Relaxed surfaces of Mo2O5 (Pmmn)

Miller indices refer to the conventional cell with roughly a = 12.0 Å, b = 3.8 Å, c = 4.1 Å. A slab's termination, or an adsorbate's site, needn't be the most stable one. Unless it was free, the lattice is the bulk crystal's, which may come from another functional.

A (001) slab with OH added as an adsorbate (HMo16O41, net moment 0.1 μB), relaxed in r2SCAN+U with the first 20 atoms held:
58
Lattice="7.7503 0 0 0 12.207 0 0 0 22.923" pbc="T T F"
O 0.964 7.203 5.888
O 4.835 7.204 5.888
O 0.964 11.113 5.888
O 4.837 11.111 5.89
Mo 0.962 7.271 7.542
Mo 4.836 7.271 7.542
Mo 0.963 11.045 7.542
Mo 4.837 11.045 7.544
O 0.96 9.158 7.885
O 4.837 9.158 7.888
O 2.899 6.84 8.02
O 6.775 6.838 8.016
O 2.9 11.476 8.02
O 6.775 11.477 8.017
O 0.963 0.882 8.12
O 4.837 0.882 8.12
O 2.899 3.054 8.103
O 6.774 3.055 8.101
O 0.963 5.227 8.121
O 4.837 5.227 8.121
Mo 6.775 1.214 8.647
Mo 2.897 4.891 8.639
Mo 6.774 4.891 8.644
Mo 2.899 1.214 8.656
O 0.952 7.284 9.993
O 4.825 7.322 10.033
O 4.844 11.018 10.023
O 2.914 1.266 10.34
O 6.764 1.251 10.327
O 2.893 4.887 10.326
O 6.769 4.89 10.333
O 1.016 11.108 10.477
Mo 0.949 7.271 11.682
Mo 4.813 7.347 11.713
Mo 4.836 11.047 11.713
O 2.888 6.96 12.232
O 6.75 6.964 12.24
O 4.82 9.175 12.215
Mo 0.919 10.92 12.191
O 4.859 0.824 12.328
O 0.923 8.994 12.308
O 2.992 11.397 12.331
O 6.681 11.397 12.333
O 0.933 0.916 12.391
O 0.976 5.338 12.421
O 4.79 5.391 12.404
O 2.905 3.134 12.48
O 6.741 3.08 12.475
Mo 2.902 1.171 12.804
Mo 6.791 1.243 12.799
Mo 2.891 4.931 12.823
Mo 6.747 4.986 12.846
O 1.012 11.038 14.108
O 2.924 1.173 14.463
O 6.741 1.213 14.458
O 2.902 5.006 14.481
O 6.741 5.04 14.5
H 1.298 11.618 14.818

A (001) slab with OH added as an adsorbate (HMo16O41, net moment 1 μB), relaxed in r2SCAN+U with the first 20 atoms held:
58
Lattice="7.7503 0 0 0 12.207 0 0 0 22.923" pbc="T T F"
O 0.964 7.203 5.888
O 4.835 7.204 5.888
O 0.964 11.113 5.888
O 4.837 11.111 5.89
Mo 0.962 7.271 7.542
Mo 4.836 7.271 7.542
Mo 0.963 11.045 7.542
Mo 4.837 11.045 7.544
O 0.96 9.158 7.885
O 4.837 9.158 7.888
O 2.899 6.84 8.02
O 6.775 6.838 8.016
O 2.9 11.476 8.02
O 6.775 11.477 8.017
O 0.963 0.882 8.12
O 4.837 0.882 8.12
O 2.899 3.054 8.103
O 6.774 3.055 8.101
O 0.963 5.227 8.121
O 4.837 5.227 8.121
Mo 2.9 4.891 8.646
Mo 6.773 4.891 8.645
Mo 2.9 1.218 8.655
Mo 6.774 1.217 8.654
O 0.954 7.285 10.024
O 4.829 7.327 10.077
O 4.836 11.006 10.06
O 6.759 1.238 10.333
O 2.926 1.261 10.334
O 2.906 4.901 10.33
O 6.761 4.901 10.328
O 1.014 11.087 10.476
Mo 0.949 7.246 11.706
Mo 4.82 11.054 11.743
Mo 4.826 7.359 11.756
Mo 0.916 10.905 12.189
O 4.845 0.781 12.348
O 2.866 7.001 12.259
O 6.783 6.998 12.263
O 0.916 9.078 12.285
O 4.822 9.186 12.286
O 6.752 11.338 12.324
O 2.932 11.373 12.283
O 0.955 0.868 12.372
O 0.95 5.353 12.366
O 4.826 5.424 12.429
O 2.916 3.104 12.51
O 6.744 3.107 12.517
Mo 2.887 1.215 12.818
Mo 6.788 1.227 12.846
Mo 2.899 4.967 12.879
Mo 6.753 4.972 12.89
O 1.055 11.024 14.098
O 2.899 1.128 14.478
O 6.755 1.166 14.501
O 2.87 5.045 14.532
O 6.782 5.05 14.543
H 1.376 11.673 14.736

A (001) slab with OH added as an adsorbate (HMo16O41, net moment 1 μB), relaxed in r2SCAN+U with the first 20 atoms held:
58
Lattice="7.7503 0 0 0 12.207 0 0 0 22.923" pbc="T T F"
O 0.964 7.203 5.888
O 4.835 7.204 5.888
O 0.964 11.113 5.888
O 4.837 11.111 5.89
Mo 0.962 7.271 7.542
Mo 4.836 7.271 7.542
Mo 0.963 11.045 7.542
Mo 4.837 11.045 7.544
O 0.96 9.158 7.885
O 4.837 9.158 7.888
O 2.899 6.84 8.02
O 6.775 6.838 8.016
O 2.9 11.476 8.02
O 6.775 11.477 8.017
O 0.963 0.882 8.12
O 4.837 0.882 8.12
O 2.899 3.054 8.103
O 6.774 3.055 8.101
O 0.963 5.227 8.121
O 4.837 5.227 8.121
Mo 2.899 4.89 8.645
Mo 6.775 4.889 8.643
Mo 2.898 1.217 8.657
Mo 6.776 1.217 8.656
O 0.962 7.324 10.007
O 4.837 7.344 10.045
O 4.836 11.033 10.079
O 2.889 1.257 10.335
O 6.787 1.256 10.334
O 2.904 4.902 10.33
O 6.77 4.901 10.328
O 0.972 10.938 10.484
Mo 0.96 7.317 11.701
Mo 4.836 7.378 11.719
Mo 4.836 11.094 11.763
O 2.843 7.011 12.186
O 6.827 7.01 12.184
O 0.957 8.972 12.208
Mo 0.959 11.105 12.194
O 4.838 0.864 12.344
O 4.835 9.191 12.272
O 0.96 5.394 12.395
O 4.836 5.461 12.414
O 2.987 11.455 12.372
O 6.691 11.455 12.374
O 0.962 0.891 12.481
O 2.919 3.142 12.536
O 6.754 3.143 12.535
Mo 2.933 1.259 12.919
Mo 6.742 1.26 12.918
Mo 2.905 4.997 12.876
Mo 6.766 4.997 12.877
O 0.975 10.736 14.078
O 2.902 5.125 14.529
O 6.769 5.125 14.529
O 2.994 1.234 14.571
O 6.679 1.234 14.57
H 1.044 9.978 14.662

A (001) slab with OH added as an adsorbate (HMo16O41, net moment 1 μB), relaxed in r2SCAN+U with the first 20 atoms held:
58
Lattice="7.7503 0 0 0 12.207 0 0 0 22.923" pbc="T T F"
O 0.964 7.203 5.888
O 4.835 7.204 5.888
O 0.964 11.113 5.888
O 4.837 11.111 5.89
Mo 0.962 7.271 7.542
Mo 4.836 7.271 7.542
Mo 0.963 11.045 7.542
Mo 4.837 11.045 7.544
O 0.96 9.158 7.885
O 4.837 9.158 7.888
O 2.899 6.84 8.02
O 6.775 6.838 8.016
O 2.9 11.476 8.02
O 6.775 11.477 8.017
O 0.963 0.882 8.12
O 4.837 0.882 8.12
O 2.899 3.054 8.103
O 6.774 3.055 8.101
O 0.963 5.227 8.121
O 4.837 5.227 8.121
Mo 2.9 1.215 8.65
Mo 2.901 4.891 8.646
Mo 6.777 4.892 8.639
Mo 6.776 1.215 8.657
O 0.977 7.297 10.001
O 4.842 7.329 10.032
O 4.822 11.022 10.037
O 2.914 1.257 10.332
O 6.762 1.251 10.339
O 2.907 4.879 10.335
O 6.781 4.899 10.324
O 0.934 11.129 10.509
Mo 0.972 7.273 11.689
Mo 4.862 7.35 11.712
Mo 4.835 11.052 11.726
O 6.787 6.973 12.228
O 4.852 9.18 12.222
Mo 0.993 10.912 12.217
O 2.923 6.977 12.263
O 0.983 9.001 12.334
O 6.672 11.411 12.328
O 4.782 0.832 12.354
O 1.037 0.958 12.413
O 0.995 5.345 12.397
O 4.844 5.398 12.384
O 2.989 11.409 12.364
O 2.959 3.056 12.483
O 6.761 3.099 12.459
Mo 6.759 1.212 12.817
Mo 2.87 1.267 12.791
Mo 2.933 5.009 12.844
Mo 6.783 4.958 12.841
O 0.899 11.085 14.125
O 2.919 1.219 14.453
O 6.752 1.188 14.475
O 2.931 5.025 14.499
O 6.783 5.036 14.496
H 0.646 11.688 14.826

A (001) slab with OH added as an adsorbate (HMo16O41, net moment 1 μB), relaxed in r2SCAN+U with the first 20 atoms held:
58
Lattice="7.7503 0 0 0 12.207 0 0 0 22.923" pbc="T T F"
O 0.964 7.203 5.888
O 4.835 7.204 5.888
O 0.964 11.113 5.888
O 4.837 11.111 5.89
Mo 0.962 7.271 7.542
Mo 4.836 7.271 7.542
Mo 0.963 11.045 7.542
Mo 4.837 11.045 7.544
O 0.96 9.158 7.885
O 4.837 9.158 7.888
O 2.899 6.84 8.02
O 6.775 6.838 8.016
O 2.9 11.476 8.02
O 6.775 11.477 8.017
O 0.963 0.882 8.12
O 4.837 0.882 8.12
O 2.899 3.054 8.103
O 6.774 3.055 8.101
O 0.963 5.227 8.121
O 4.837 5.227 8.121
Mo 2.898 4.889 8.645
Mo 6.778 4.889 8.642
Mo 2.898 1.215 8.656
Mo 6.777 1.215 8.656
O 0.966 7.311 10.013
O 4.847 7.352 10.059
O 4.837 11.039 10.063
O 2.898 1.241 10.335
O 6.777 1.249 10.335
O 2.897 4.895 10.329
O 6.784 4.895 10.327
O 0.929 11.045 10.551
Mo 0.974 7.283 11.702
Mo 4.848 7.368 11.745
Mo 4.842 11.104 11.749
O 2.989 6.991 12.184
O 6.707 6.996 12.188
O 4.844 9.112 12.2
O 4.838 0.834 12.299
Mo 0.982 10.921 12.269
O 0.966 0.851 12.444
O 0.972 5.384 12.42
O 4.848 5.409 12.363
O 0.994 8.949 12.442
O 3.01 11.371 12.399
O 6.663 11.376 12.384
O 2.891 3.105 12.511
O 6.796 3.106 12.513
Mo 2.899 1.219 12.878
Mo 6.783 1.214 12.864
Mo 2.921 4.959 12.858
Mo 6.774 4.959 12.86
O 0.918 11.007 14.182
O 2.983 1.206 14.532
O 6.705 1.186 14.521
O 2.952 5.072 14.51
O 6.744 5.071 14.511
H 0.743 11.557 14.948

A (001) slab with OH added as an adsorbate (HMo16O41, net moment 1 μB), relaxed in r2SCAN+U with the first 20 atoms held:
58
Lattice="7.7503 0 0 0 12.207 0 0 0 22.923" pbc="T T F"
O 0.964 7.203 5.888
O 4.835 7.204 5.888
O 0.964 11.113 5.888
O 4.837 11.111 5.89
Mo 0.962 7.271 7.542
Mo 4.836 7.271 7.542
Mo 0.963 11.045 7.542
Mo 4.837 11.045 7.544
O 0.96 9.158 7.885
O 4.837 9.158 7.888
O 2.899 6.84 8.02
O 6.775 6.838 8.016
O 2.9 11.476 8.02
O 6.775 11.477 8.017
O 0.963 0.882 8.12
O 4.837 0.882 8.12
O 2.899 3.054 8.103
O 6.774 3.055 8.101
O 0.963 5.227 8.121
O 4.837 5.227 8.121
Mo 2.899 1.215 8.649
Mo 2.9 4.892 8.646
Mo 6.777 4.892 8.64
Mo 6.775 1.215 8.656
O 0.978 7.293 9.999
O 4.844 7.329 10.032
O 4.821 11.022 10.036
O 2.911 1.253 10.332
O 6.759 1.253 10.338
O 2.907 4.88 10.335
O 6.783 4.898 10.324
O 0.921 11.126 10.505
Mo 0.975 7.272 11.687
Mo 4.864 7.349 11.712
Mo 4.835 11.051 11.724
O 6.789 6.973 12.229
O 4.854 9.181 12.22
Mo 0.999 10.914 12.212
O 2.926 6.975 12.264
O 0.996 8.999 12.327
O 6.672 11.412 12.323
O 4.779 0.833 12.353
O 1.034 0.955 12.413
O 0.997 5.344 12.399
O 4.846 5.397 12.383
O 2.989 11.407 12.365
O 2.955 3.057 12.483
O 6.761 3.098 12.461
Mo 6.758 1.211 12.812
Mo 2.869 1.268 12.794
Mo 2.935 5.01 12.846
Mo 6.785 4.959 12.843
O 0.89 11.073 14.12
O 2.919 1.225 14.456
O 6.746 1.178 14.47
O 2.936 5.026 14.501
O 6.783 5.038 14.498
H 0.573 11.643 14.825

A (001) slab with OH added as an adsorbate (HMo16O41, net moment 1 μB), relaxed in r2SCAN+U with the first 20 atoms held:
58
Lattice="7.7503 0 0 0 12.207 0 0 0 22.923" pbc="T T F"
O 0.964 7.203 5.888
O 4.835 7.204 5.888
O 0.964 11.113 5.888
O 4.837 11.111 5.89
Mo 0.962 7.271 7.542
Mo 4.836 7.271 7.542
Mo 0.963 11.045 7.542
Mo 4.837 11.045 7.544
O 0.96 9.158 7.885
O 4.837 9.158 7.888
O 2.899 6.84 8.02
O 6.775 6.838 8.016
O 2.9 11.476 8.02
O 6.775 11.477 8.017
O 0.963 0.882 8.12
O 4.837 0.882 8.12
O 2.899 3.054 8.103
O 6.774 3.055 8.101
O 0.963 5.227 8.121
O 4.837 5.227 8.121
Mo 6.776 1.214 8.649
Mo 2.899 4.891 8.64
Mo 6.776 4.891 8.643
Mo 2.899 1.215 8.655
O 0.965 7.289 9.999
O 4.83 7.315 10.03
O 4.829 11.01 10.019
O 2.911 1.271 10.339
O 6.766 1.252 10.329
O 2.897 4.882 10.33
O 6.778 4.897 10.331
O 0.968 11.082 10.477
Mo 0.965 7.273 11.688
Mo 4.832 7.342 11.709
Mo 4.845 11.042 11.707
O 2.906 6.951 12.239
O 6.763 6.951 12.22
O 4.841 9.164 12.21
Mo 0.953 10.917 12.195
O 4.828 0.813 12.301
O 0.956 8.981 12.336
O 6.681 11.387 12.315
O 0.981 0.879 12.377
O 1.026 5.343 12.447
O 4.776 5.38 12.42
O 2.995 11.377 12.363
O 6.767 3.111 12.464
O 2.906 3.15 12.488
Mo 2.898 1.149 12.81
Mo 6.778 1.209 12.805
Mo 2.909 4.91 12.814
Mo 6.765 4.958 12.849
O 0.93 11.037 14.113
O 2.945 1.198 14.466
O 6.741 1.18 14.463
O 2.921 4.988 14.475
O 6.756 5.069 14.5
H 0.838 11.639 14.854

A (001) slab with O added as an adsorbate (Mo16O41), relaxed in r2SCAN+U with the first 20 atoms held:
57
Lattice="7.7503 0 0 0 12.207 0 0 0 22.923" pbc="T T F"
O 0.964 7.203 5.888
O 4.835 7.204 5.888
O 0.964 11.113 5.888
O 4.837 11.111 5.89
Mo 0.962 7.271 7.542
Mo 4.836 7.271 7.542
Mo 0.963 11.045 7.542
Mo 4.837 11.045 7.544
O 0.96 9.158 7.885
O 4.837 9.158 7.888
O 2.899 6.84 8.02
O 6.775 6.838 8.016
O 2.9 11.476 8.02
O 6.775 11.477 8.017
O 0.963 0.882 8.12
O 4.837 0.882 8.12
O 2.899 3.054 8.103
O 6.774 3.055 8.101
O 0.963 5.227 8.121
O 4.837 5.227 8.121
Mo 2.899 4.888 8.64
Mo 6.775 4.888 8.643
Mo 2.894 1.211 8.66
Mo 6.782 1.212 8.652
O 0.95 7.17 9.938
O 4.844 7.364 10.035
O 4.851 11.052 10.027
O 2.913 1.302 10.341
O 6.764 1.315 10.333
O 2.917 4.912 10.331
O 6.753 4.893 10.337
O 0.965 11.09 10.279
Mo 0.969 7.339 11.619
Mo 4.829 7.43 11.705
Mo 4.84 11.135 11.706
O 0.958 9.043 11.839
Mo 0.953 11.1 12.109
O 6.83 7.046 12.192
O 2.838 7.053 12.155
O 4.835 9.25 12.223
O 4.885 0.927 12.337
O 3.006 11.528 12.283
O 6.676 11.544 12.297
O 0.942 5.389 12.372
O 4.846 5.506 12.401
O 0.897 0.976 12.46
O 6.737 3.124 12.499
O 2.922 3.171 12.493
Mo 6.775 1.324 12.804
Mo 2.897 5.024 12.824
Mo 6.768 5.061 12.817
Mo 2.929 1.281 12.856
O 0.969 10.585 13.768
O 2.978 1.241 14.505
O 6.697 1.274 14.461
O 6.769 5.116 14.469
O 2.9 5.163 14.473

A (001) slab with O added as an adsorbate (Mo16O41, net moment 2 μB), relaxed in r2SCAN+U with the first 20 atoms held:
57
Lattice="7.7503 0 0 0 12.207 0 0 0 22.923" pbc="T T F"
O 0.964 7.203 5.888
O 4.835 7.204 5.888
O 0.964 11.113 5.888
O 4.837 11.111 5.89
Mo 0.962 7.271 7.542
Mo 4.836 7.271 7.542
Mo 0.963 11.045 7.542
Mo 4.837 11.045 7.544
O 0.96 9.158 7.885
O 4.837 9.158 7.888
O 2.899 6.84 8.02
O 6.775 6.838 8.016
O 2.9 11.476 8.02
O 6.775 11.477 8.017
O 0.963 0.882 8.12
O 4.837 0.882 8.12
O 2.899 3.054 8.103
O 6.774 3.055 8.101
O 0.963 5.227 8.121
O 4.837 5.227 8.121
Mo 2.893 4.887 8.644
Mo 6.773 4.887 8.641
Mo 2.893 1.214 8.657
Mo 6.777 1.214 8.654
O 0.93 7.217 9.974
O 4.794 7.373 10.049
O 4.87 11.048 10.079
O 2.913 1.318 10.334
O 6.758 1.27 10.334
O 2.884 4.919 10.333
O 6.745 4.908 10.328
O 1.094 11.062 10.31
Mo 0.9 7.337 11.659
Mo 4.78 7.368 11.717
Mo 4.803 11.069 11.768
O 0.762 9.025 11.947
Mo 0.822 11.131 12.089
O 6.74 7.028 12.181
O 2.793 7.082 12.188
O 4.804 9.273 12.237
O 3.084 11.509 12.164
O 4.833 0.894 12.33
O 0.916 0.973 12.37
O 0.894 5.424 12.43
O 4.769 5.484 12.37
O 6.589 11.464 12.357
O 2.864 3.184 12.53
O 6.711 3.181 12.534
Mo 2.883 1.297 12.812
Mo 6.734 1.31 12.881
Mo 2.834 5.035 12.871
Mo 6.705 5.031 12.884
O 1.297 10.703 13.699
O 2.928 1.204 14.459
O 6.702 1.256 14.532
O 2.885 5.158 14.52
O 6.655 5.151 14.534

A (001) slab with O added as an adsorbate (Mo16O41), relaxed in r2SCAN+U with the first 20 atoms held:
57
Lattice="7.7503 0 0 0 12.207 0 0 0 22.923" pbc="T T F"
O 0.964 7.203 5.888
O 4.835 7.204 5.888
O 0.964 11.113 5.888
O 4.837 11.111 5.89
Mo 0.962 7.271 7.542
Mo 4.836 7.271 7.542
Mo 0.963 11.045 7.542
Mo 4.837 11.045 7.544
O 0.96 9.158 7.885
O 4.837 9.158 7.888
O 2.899 6.84 8.02
O 6.775 6.838 8.016
O 2.9 11.476 8.02
O 6.775 11.477 8.017
O 0.963 0.882 8.12
O 4.837 0.882 8.12
O 2.899 3.054 8.103
O 6.774 3.055 8.101
O 0.963 5.227 8.121
O 4.837 5.227 8.121
Mo 2.89 4.894 8.649
Mo 6.766 4.889 8.644
Mo 2.907 1.224 8.664
Mo 6.787 1.221 8.656
O 0.889 7.252 9.981
O 4.741 7.367 10.061
O 4.905 11.084 10.125
O 6.867 1.23 10.336
O 2.912 1.294 10.341
O 2.859 4.925 10.333
O 6.713 4.863 10.325
O 1.504 10.663 10.723
Mo 0.827 7.323 11.678
Mo 4.738 7.417 11.735
Mo 4.923 11.148 11.806
O 0.369 8.923 12.072
O 6.658 6.914 12.154
O 2.684 7.142 12.209
O 4.833 9.243 12.268
Mo 1.057 11.063 12.334
O 4.991 0.929 12.377
O 0.82 5.414 12.411
O 4.687 5.496 12.429
O 3.141 11.624 12.416
O 6.861 11.438 12.451
O 1.094 0.853 12.609
O 6.78 3.131 12.562
O 2.893 3.217 12.556
Mo 6.632 4.998 12.895
Mo 2.77 5.066 12.899
Mo 3.072 1.345 12.972
Mo 6.867 1.283 12.991
O 1.587 10.201 13.698
O 6.608 5.117 14.546
O 2.758 5.191 14.549
O 3.18 1.349 14.622
O 6.796 1.257 14.643

A (001) slab with O added as an adsorbate (Mo16O41, net moment 2 μB), relaxed in r2SCAN+U with the first 20 atoms held:
57
Lattice="7.7503 0 0 0 12.207 0 0 0 22.923" pbc="T T F"
O 0.964 7.203 5.888
O 4.835 7.204 5.888
O 0.964 11.113 5.888
O 4.837 11.111 5.89
Mo 0.962 7.271 7.542
Mo 4.836 7.271 7.542
Mo 0.963 11.045 7.542
Mo 4.837 11.045 7.544
O 0.96 9.158 7.885
O 4.837 9.158 7.888
O 2.899 6.84 8.02
O 6.775 6.838 8.016
O 2.9 11.476 8.02
O 6.775 11.477 8.017
O 0.963 0.882 8.12
O 4.837 0.882 8.12
O 2.899 3.054 8.103
O 6.774 3.055 8.101
O 0.963 5.227 8.121
O 4.837 5.227 8.121
Mo 2.902 4.889 8.643
Mo 6.773 4.889 8.641
Mo 2.9 1.216 8.653
Mo 6.775 1.213 8.66
O 0.965 7.299 10.007
O 4.83 7.324 10.068
O 4.815 11.023 10.053
O 6.757 1.241 10.341
O 2.929 1.286 10.328
O 2.911 4.902 10.33
O 6.765 4.903 10.326
O 1.014 11.22 10.635
Mo 0.953 7.185 11.686
Mo 4.833 7.367 11.746
Mo 4.785 11.078 11.742
O 6.788 6.969 12.234
O 0.971 5.288 12.345
O 2.873 6.965 12.264
O 4.794 9.182 12.266
Mo 0.831 10.745 12.317
O 2.956 11.453 12.297
O 4.815 0.794 12.354
O 1.005 1.312 12.418
O 3.108 3.08 12.442
O 6.696 11.336 12.37
O 6.637 3.12 12.491
O 4.833 5.437 12.454
O 0.901 8.931 12.467
Mo 6.758 1.246 12.828
Mo 2.802 1.286 12.78
Mo 2.933 4.971 12.861
Mo 6.753 4.963 12.88
O 1.077 11.376 13.896
O 2.917 1.285 14.433
O 6.713 1.201 14.475
O 2.846 4.996 14.512
O 6.827 5.056 14.531

A (001) slab with O added as an adsorbate (Mo16O41, net moment 2 μB), relaxed in r2SCAN+U with the first 20 atoms held:
57
Lattice="7.7503 0 0 0 12.207 0 0 0 22.923" pbc="T T F"
O 0.964 7.203 5.888
O 4.835 7.204 5.888
O 0.964 11.113 5.888
O 4.837 11.111 5.89
Mo 0.962 7.271 7.542
Mo 4.836 7.271 7.542
Mo 0.963 11.045 7.542
Mo 4.837 11.045 7.544
O 0.96 9.158 7.885
O 4.837 9.158 7.888
O 2.899 6.84 8.02
O 6.775 6.838 8.016
O 2.9 11.476 8.02
O 6.775 11.477 8.017
O 0.963 0.882 8.12
O 4.837 0.882 8.12
O 2.899 3.054 8.103
O 6.774 3.055 8.101
O 0.963 5.227 8.121
O 4.837 5.227 8.121
Mo 2.898 4.889 8.641
Mo 6.77 4.89 8.643
Mo 2.902 1.215 8.662
Mo 6.776 1.214 8.653
O 0.932 7.31 10.007
O 4.874 11.015 10.04
O 4.813 7.318 10.054
O 2.937 1.273 10.337
O 6.766 1.25 10.335
O 2.893 4.913 10.326
O 6.75 4.896 10.33
O 1.088 11.202 10.662
Mo 0.931 7.2 11.687
Mo 4.789 7.365 11.732
Mo 4.847 11.068 11.73
O 2.843 6.971 12.229
O 4.919 0.807 12.337
O 6.752 6.981 12.258
O 4.818 9.176 12.25
Mo 0.831 10.753 12.339
O 3.047 11.407 12.299
O 0.875 1.247 12.425
O 2.973 3.104 12.439
O 0.904 5.309 12.36
O 6.736 11.358 12.418
O 6.576 3.121 12.505
O 4.808 5.436 12.451
O 0.866 8.933 12.485
Mo 2.921 1.204 12.825
Mo 6.838 1.344 12.794
Mo 2.881 4.935 12.852
Mo 6.707 5.033 12.902
O 1.207 11.364 13.899
O 3.043 1.262 14.467
O 6.775 1.256 14.45
O 2.82 5.018 14.505
O 6.775 5.083 14.554

A (001) slab with O added as an adsorbate (Mo16O41, net moment 2 μB), relaxed in r2SCAN+U with the first 20 atoms held:
57
Lattice="7.7503 0 0 0 12.207 0 0 0 22.923" pbc="T T F"
O 0.964 7.203 5.888
O 4.835 7.204 5.888
O 0.964 11.113 5.888
O 4.837 11.111 5.89
Mo 0.962 7.271 7.542
Mo 4.836 7.271 7.542
Mo 0.963 11.045 7.542
Mo 4.837 11.045 7.544
O 0.96 9.158 7.885
O 4.837 9.158 7.888
O 2.899 6.84 8.02
O 6.775 6.838 8.016
O 2.9 11.476 8.02
O 6.775 11.477 8.017
O 0.963 0.882 8.12
O 4.837 0.882 8.12
O 2.899 3.054 8.103
O 6.774 3.055 8.101
O 0.963 5.227 8.121
O 4.837 5.227 8.121
Mo 2.898 4.893 8.643
Mo 6.77 4.889 8.64
Mo 2.902 1.218 8.653
Mo 6.782 1.213 8.664
O 4.763 7.333 10.042
O 0.951 7.398 10.072
O 4.878 11.074 10.07
O 2.867 1.248 10.328
O 6.856 1.185 10.343
O 2.887 4.918 10.328
O 6.752 4.886 10.32
O 1.093 10.789 11.156
Mo 0.9 7.165 11.745
Mo 4.774 7.373 11.721
Mo 4.824 11.149 11.769
O 6.702 6.927 12.17
O 4.799 9.203 12.214
O 4.926 0.926 12.291
O 2.84 6.971 12.286
O 3.076 3.093 12.413
O 0.928 5.281 12.352
O 4.783 5.432 12.448
O 3.141 11.609 12.4
O 6.679 3.15 12.514
O 1.011 1.254 12.574
Mo 0.514 10.454 12.73
O 6.587 11.328 12.745
Mo 2.826 1.291 12.828
Mo 6.77 1.315 12.945
Mo 2.897 4.966 12.875
Mo 6.7 4.991 12.9
O 0.674 8.642 12.949
O 1.318 11.128 14.052
O 3.021 1.326 14.478
O 2.808 4.977 14.527
O 6.763 5.12 14.55
O 6.688 1.336 14.594

A (001) slab with O2H added as an adsorbate (HMo16O42, net moment 1 μB), relaxed in r2SCAN+U with the first 20 atoms held:
59
Lattice="7.7503 0 0 0 12.207 0 0 0 22.923" pbc="T T F"
O 0.964 7.203 5.888
O 4.835 7.204 5.888
O 0.964 11.113 5.888
O 4.837 11.111 5.89
Mo 0.962 7.271 7.542
Mo 4.836 7.271 7.542
Mo 0.963 11.045 7.542
Mo 4.837 11.045 7.544
O 0.96 9.158 7.885
O 4.837 9.158 7.888
O 2.899 6.84 8.02
O 6.775 6.838 8.016
O 2.9 11.476 8.02
O 6.775 11.477 8.017
O 0.963 0.882 8.12
O 4.837 0.882 8.12
O 2.899 3.054 8.103
O 6.774 3.055 8.101
O 0.963 5.227 8.121
O 4.837 5.227 8.121
Mo 6.775 1.218 8.649
Mo 2.899 4.892 8.649
Mo 6.775 4.892 8.647
Mo 2.899 1.218 8.651
O 0.959 7.299 10.038
O 4.836 7.33 10.066
O 4.847 10.992 10.074
O 0.958 11.017 10.178
O 2.902 1.236 10.334
O 6.773 1.231 10.332
O 2.9 4.888 10.332
O 6.772 4.893 10.33
Mo 0.959 7.305 11.723
Mo 4.834 7.332 11.748
Mo 4.838 11.013 11.758
Mo 0.958 10.995 11.868
O 2.896 6.99 12.271
O 6.772 6.99 12.273
O 0.954 9.11 12.271
O 4.833 9.169 12.301
O 2.924 11.357 12.293
O 6.748 11.355 12.321
O 0.956 0.787 12.4
O 4.836 0.765 12.372
O 0.959 5.371 12.399
O 4.833 5.392 12.399
O 2.903 3.078 12.534
O 6.762 3.083 12.517
Mo 2.901 1.192 12.857
Mo 6.765 1.201 12.865
Mo 2.899 4.962 12.875
Mo 6.77 4.962 12.871
O 0.894 10.996 14.281
O 2.916 1.102 14.516
O 6.74 1.159 14.522
O 2.899 5.047 14.531
O 6.77 5.037 14.528
O 1.876 10.337 14.881
H 1.732 10.529 15.828

A (001) slab with O2H added as an adsorbate (HMo16O42, net moment 1 μB), relaxed in r2SCAN+U with the first 20 atoms held:
59
Lattice="7.7503 0 0 0 12.207 0 0 0 22.923" pbc="T T F"
O 0.964 7.203 5.888
O 4.835 7.204 5.888
O 0.964 11.113 5.888
O 4.837 11.111 5.89
Mo 0.962 7.271 7.542
Mo 4.836 7.271 7.542
Mo 0.963 11.045 7.542
Mo 4.837 11.045 7.544
O 0.96 9.158 7.885
O 4.837 9.158 7.888
O 2.899 6.84 8.02
O 6.775 6.838 8.016
O 2.9 11.476 8.02
O 6.775 11.477 8.017
O 0.963 0.882 8.12
O 4.837 0.882 8.12
O 2.899 3.054 8.103
O 6.774 3.055 8.101
O 0.963 5.227 8.121
O 4.837 5.227 8.121
Mo 2.899 4.892 8.647
Mo 6.78 4.893 8.643
Mo 2.895 1.219 8.658
Mo 6.778 1.219 8.654
O 0.983 7.301 10.037
O 4.867 7.318 10.033
O 4.827 11.029 10.057
O 2.863 1.251 10.341
O 6.8 1.261 10.332
O 2.899 4.89 10.331
O 6.802 4.908 10.326
O 0.862 11.002 10.564
Mo 1.004 7.297 11.728
Mo 4.872 7.295 11.71
Mo 4.845 11.014 11.751
O 4.841 9.24 12.186
O 6.582 11.417 12.249
O 4.827 0.85 12.277
O 4.871 5.386 12.34
O 2.973 6.986 12.251
O 6.777 7.004 12.257
Mo 1.02 10.945 12.263
O 3.053 11.4 12.302
O 1.075 8.989 12.418
O 0.974 0.83 12.517
O 2.909 3.118 12.546
O 6.824 3.122 12.482
O 0.998 5.389 12.466
Mo 2.925 1.248 12.848
Mo 6.753 1.254 12.85
Mo 2.942 4.99 12.898
Mo 6.804 4.98 12.88
O 0.198 10.886 14.099
O 2.986 1.109 14.509
O 6.598 1.267 14.496
O 6.736 5.041 14.533
O 3.004 5.081 14.55
O 1.563 10.693 14.512
H 1.799 11.551 14.914
